Relaxed structures: Cs2SnCl4Br2

One point defect at a time was put into Cs2SnCl4Br2: Cl interstitial; Cs interstitial; Cu interstitial. The perfect cell has 36 atoms. Its lattice was held, and the atoms relaxed.

Cs2SnCl4Br2 (I4/mmm), relaxed in r2SCAN:
{"group": "I4/mmm", "cell": {"a": 7.617, "c": 10.44}, "sites": [["Br", "4e", 0, 0, 0.2499], ["Cl", "8h", 0.2288, 0.2288, 0], ["Cs", "4d", 0, 0.5, 0.25], ["Sn", "2a", 0, 0, 0]]}

Cs2SnCl4Br2 (I4/mmm), relaxed in PBEsol:
{"group": "I4/mmm", "cell": {"a": 7.514, "c": 10.309}, "sites": [["Br", "4e", 0, 0, 0.2524], ["Cl", "8h", 0.2316, 0.2316, 0], ["Cs", "4d", 0, 0.5, 0.25], ["Sn", "2a", 0, 0, 0]]}

A neutral Cl interstitial in Cs2SnCl4Br2 (I4/mmm), 36-atom cell, spin-polarized, relaxed in r2SCAN:
37
Lattice="7.6169 -7.6169 0 -7.6169 -7.6169 0 7.6169 0 -10.4396" pbc="T T T"
Cl 5.874 -9.383 -10.4
Cl 9.351 -9.357 -10.382
Sn 7.623 -7.634 -10.387
Cl 5.9 -5.906 -10.382
Cl 9.368 -5.889 -10.391
Cl 2.903 -4.737 -9.134
Br -0.026 -7.666 -7.988
Br 3.816 -11.441 -7.82
Cs 7.551 -11.433 -7.788
Cs 3.824 -7.706 -7.788
Br 7.61 -7.647 -7.766
Cs 11.374 -7.451 -7.824
Cs 7.806 -3.883 -7.824
Br 4.38 -3.26 -7.494
Cl 2.194 -5.446 -5.348
Cl 2.046 -13.211 -5.2
Cl 5.526 -13.22 -5.214
Sn 3.784 -11.473 -5.194
Cl 2.037 -9.731 -5.214
Cl 5.518 -9.739 -5.223
Cl 5.611 -5.498 -5.057
Cl 2.142 -2.029 -5.057
Sn 3.913 -3.727 -4.956
Cl -1.968 -9.608 -4.743
Br 7.314 -7.943 -2.755
Br 3.779 -11.478 -2.597
Cs 3.692 -7.69 -2.633
Br 0.011 -7.629 -2.562
Cs -0.049 -3.948 -2.633
Cs -0.022 -11.449 -2.535
Cs -3.809 -7.662 -2.535
Br 3.721 -3.919 -2.403
Cl 1.483 -13.774 -0.536
Sn 7.395 -7.862 -0.153
Cl 5.702 -6.067 -0.097
Cl 1.573 -1.938 -0.097
Cl -1.935 -1.958 0.001

A neutral Cl interstitial in Cs2SnCl4Br2 (I4/mmm), 36-atom cell, spin-polarized, relaxed in PBEsol:
37
Lattice="7.5141 -7.5141 0 -7.5141 -7.5141 0 7.5141 0 -10.3089" pbc="T T T"
Cl 5.773 -9.278 -10.271
Cl 9.242 -9.254 -10.252
Sn 7.52 -7.531 -10.258
Cl 5.796 -5.809 -10.252
Cl 9.263 -5.788 -10.26
Cl 5.574 -1.963 -10.304
Cl 2.862 -4.675 -9.058
Br -0.026 -7.563 -7.859
Br 3.776 -11.275 -7.753
Cs 7.463 -11.271 -7.685
Cs 3.78 -7.588 -7.685
Cs 11.215 -7.339 -7.726
Cs 7.712 -3.836 -7.726
Br 7.508 -7.543 -7.644
Br 4.327 -3.21 -7.415
Cl 2.139 -5.397 -5.279
Cl 5.477 -13.059 -5.155
Cl 1.992 -9.574 -5.155
Cl 5.469 -9.582 -5.156
Cl 2 -13.051 -5.148
Sn 3.737 -11.314 -5.135
Cl 5.553 -5.45 -4.985
Cl 2.087 -1.984 -4.985
Sn 3.857 -3.68 -4.889
Cl -1.92 -9.457 -4.678
Br 7.215 -7.836 -2.739
Cs 3.642 -7.588 -2.594
Br 0.012 -7.525 -2.557
Cs -0.051 -3.895 -2.594
Cs -0.028 -11.286 -2.509
Br 3.724 -11.327 -2.544
Cs -3.749 -7.565 -2.509
Br 3.666 -3.87 -2.341
Cl 1.479 -13.572 -0.541
Sn 7.284 -7.767 -0.142
Cl 5.599 -5.969 -0.09
Cl 1.568 -1.938 -0.09

A neutral Cs interstitial in Cs2SnCl4Br2 (I4/mmm), 36-atom cell, spin-polarized, relaxed in r2SCAN:
37
Lattice="7.6169 -7.6169 0 -7.6169 -7.6169 0 7.6169 0 -10.4396" pbc="T T T"
Sn 7.672 -7.509 -10.428
Cl 5.875 -5.765 -10.408
Cl 9.469 -5.765 -10.408
Cl 1.849 -9.313 -10.338
Cl 5.878 -1.696 -10.338
Cs 7.672 -11.191 -8.421
Cs 3.97 -7.729 -8.012
Cs 11.374 -7.729 -8.011
Cs 7.672 -3.673 -7.877
Br 3.805 -11.505 -7.828
Br 7.672 -7.61 -7.78
Br 0.055 -7.522 -7.778
Br 3.923 -3.888 -7.828
Cl 4.723 -13.751 -5.22
Cl 1.635 -12.882 -5.22
Sn 3.632 -11.501 -5.22
Cl 5.734 -10.143 -5.22
Cl 2.232 -9.49 -5.22
Cl 3.006 -6.134 -5.22
Cs 0.056 -5.303 -5.22
Cl 6.093 -5.265 -5.22
Sn 4.096 -3.884 -5.22
Cl 1.994 -2.525 -5.22
Cl 5.496 -1.873 -5.22
Br 7.672 -7.61 -2.66
Br 0.055 -7.522 -2.661
Br 3.805 -11.505 -2.612
Cs 0.055 -11.29 -2.563
Br 3.923 -3.888 -2.612
Cs -3.86 -7.729 -2.428
Cs 3.97 -7.729 -2.428
Cs 0.055 -3.574 -2.019
Cl -1.739 -9.313 -0.102
Cl 1.849 -9.313 -0.101
Sn 0.055 -15.126 -0.012
Cl -1.742 -13.382 -0.032
Cl 1.852 -13.382 -0.032

A neutral Cs interstitial in Cs2SnCl4Br2 (I4/mmm), 36-atom cell, spin-polarized, relaxed in PBEsol:
37
Lattice="7.5141 -7.5141 0 -7.5141 -7.5141 0 7.5141 0 -10.3089" pbc="T T T"
Sn 7.569 -7.406 -10.295
Cl 5.778 -5.667 -10.269
Cl 9.36 -5.668 -10.269
Cl 1.841 -9.204 -10.203
Cl 5.783 -1.69 -10.204
Cs 7.57 -11.037 -8.325
Cs 3.918 -7.625 -7.917
Cs 11.221 -7.625 -7.919
Br 3.761 -11.348 -7.759
Br 3.862 -3.834 -7.76
Cs 7.568 -3.618 -7.761
Br 7.569 -7.512 -7.66
Br 0.055 -7.422 -7.665
Cl 4.66 -13.608 -5.154
Cl 1.59 -12.726 -5.154
Sn 3.59 -11.345 -5.154
Cl 5.691 -9.988 -5.154
Cl 2.185 -9.336 -5.154
Cl 2.959 -6.093 -5.154
Cs 0.052 -5.223 -5.154
Cl 6.031 -5.214 -5.154
Sn 4.031 -3.831 -5.154
Cl 1.931 -2.474 -5.154
Cl 5.437 -1.822 -5.154
Br 7.569 -7.512 -2.649
Br 0.055 -7.422 -2.644
Br 3.761 -11.348 -2.549
Cs 0.054 -11.132 -2.548
Br 3.862 -3.834 -2.549
Cs -3.807 -7.625 -2.39
Cs 3.918 -7.625 -2.392
Cs 0.056 -3.523 -1.984
Cl -1.731 -9.204 -0.105
Cl 1.841 -9.204 -0.106
Sn 0.055 -14.92 -0.014
Cl -1.736 -13.182 -0.04
Cl 1.846 -13.182 -0.04

A neutral Cu interstitial in Cs2SnCl4Br2 (I4/mmm), 36-atom cell, relaxed in r2SCAN:
37
Lattice="7.6169 -7.6169 0 -7.6169 -7.6169 0 7.6169 0 -10.4396" pbc="T T T"
Cl 5.847 -13.474 -10.401
Cl 1.753 -9.38 -10.407
Cl 1.753 -5.854 -10.407
Cl 5.847 -1.76 -10.401
Cs 3.859 -7.617 -7.972
Br 3.772 -11.396 -7.911
Cs 7.587 -11.386 -7.926
Br 7.608 -7.617 -7.944
Cs 11.378 -7.617 -7.902
Br 3.772 -3.838 -7.911
Cs 7.587 -3.848 -7.926
Br -0.033 -7.617 -7.65
Cl 2.018 -13.151 -5.29
Cl 5.567 -13.172 -5.29
Sn 3.82 -11.432 -5.29
Cl 1.958 -9.602 -5.289
Cl 5.525 -9.624 -5.29
Cu 0.724 -7.617 -5.289
Cl 1.958 -5.632 -5.289
Cl 5.525 -5.61 -5.29
Sn 3.82 -3.802 -5.29
Cl 2.018 -2.083 -5.29
Cl 5.567 -2.061 -5.29
Br -0.034 -7.617 -2.928
Cs -0.03 -11.466 -2.653
Br 3.772 -11.396 -2.668
Cs -3.857 -7.617 -2.677
Cs -0.03 -3.768 -2.653
Br 3.772 -3.838 -2.668
Cs 3.861 -7.617 -2.608
Br 7.607 -7.617 -2.636
Cl -1.769 -9.376 -0.179
Cl 1.753 -9.379 -0.173
Cl -1.769 -5.858 -0.179
Cl 1.753 -5.855 -0.173
Sn -0.002 -7.617 -0.119
Sn 7.615 -7.617 -0.02

A neutral Cu interstitial in Cs2SnCl4Br2 (I4/mmm), 36-atom cell, relaxed in PBEsol:
37
Lattice="7.5141 -7.5141 0 -7.5141 -7.5141 0 7.5141 0 -10.3089" pbc="T T T"
Cl 5.745 -13.27 -10.271
Cl 1.75 -9.275 -10.271
Cl 1.75 -5.753 -10.271
Cl 5.745 -1.758 -10.271
Cs 3.808 -7.514 -7.876
Br 3.724 -11.247 -7.839
Cs 7.485 -11.229 -7.83
Br 7.506 -7.514 -7.822
Cs 11.223 -7.514 -7.806
Br 3.724 -3.782 -7.839
Cs 7.485 -3.799 -7.83
Br -0.053 -7.514 -7.538
Cl 1.981 -13.011 -5.223
Cl 5.527 -13.016 -5.224
Sn 3.776 -11.29 -5.223
Cl 1.894 -9.49 -5.223
Cl 5.462 -9.467 -5.224
Cu 0.736 -7.514 -5.223
Cl 5.462 -5.561 -5.224
Cl 1.894 -5.538 -5.223
Sn 3.776 -3.738 -5.223
Cl 1.981 -2.017 -5.223
Cl 5.527 -2.012 -5.224
Br -0.055 -7.514 -2.907
Cs -0.029 -11.315 -2.617
Br 3.725 -11.246 -2.607
Cs -3.808 -7.514 -2.64
Cs 3.81 -7.514 -2.571
Br 7.505 -7.514 -2.626
Br 3.725 -3.782 -2.607
Cs -0.029 -3.713 -2.617
Cl -1.767 -9.271 -0.176
Cl 1.75 -9.273 -0.177
Cl -1.767 -5.757 -0.176
Cl 1.75 -5.755 -0.177
Sn -0.002 -7.514 -0.121
Sn 7.511 -7.514 -0.018
